Relaxed point defects in UCo3Be2 (P6/mmm)

Each is one defect in a periodic cell, named by the atoms that it adds and removes. Nearby atoms may have rearranged, and its site needn't be the most stable one. Unless it was free, the lattice is the bulk crystal's, which may come from another functional.

One interstitial C atom (Be6CCo9U3, net moment 0.3 μB), relaxed in r2SCAN with the lattice free:
19
Lattice="5.0157 0.1693 3.2811 -2.361 4.4285 3.2811 0.0199 0.0344 9.817" pbc="T T T"
Be 0.036 2.937 3.24
Co 2.718 0.176 4.95
Co 1.294 2.264 4.857
Co -0.283 4.265 4.886
U 4.954 0.211 6.569
Be 2.479 1.64 6.569
Be 0.129 2.997 6.569
Co 2.396 0.113 8.23
Co 3.867 2.166 8.187
Co 1.346 2.355 8.28
Co -1.175 2.72 8.251
U 4.966 0.193 9.872
Be 2.585 1.616 9.89
Be 0.135 3.108 9.897
C 3.281 1.2 11.477
Co 1.339 2.321 11.477
U 4.996 0.244 13.082
Be 2.573 1.595 13.064
Co 3.78 2.51 14.724
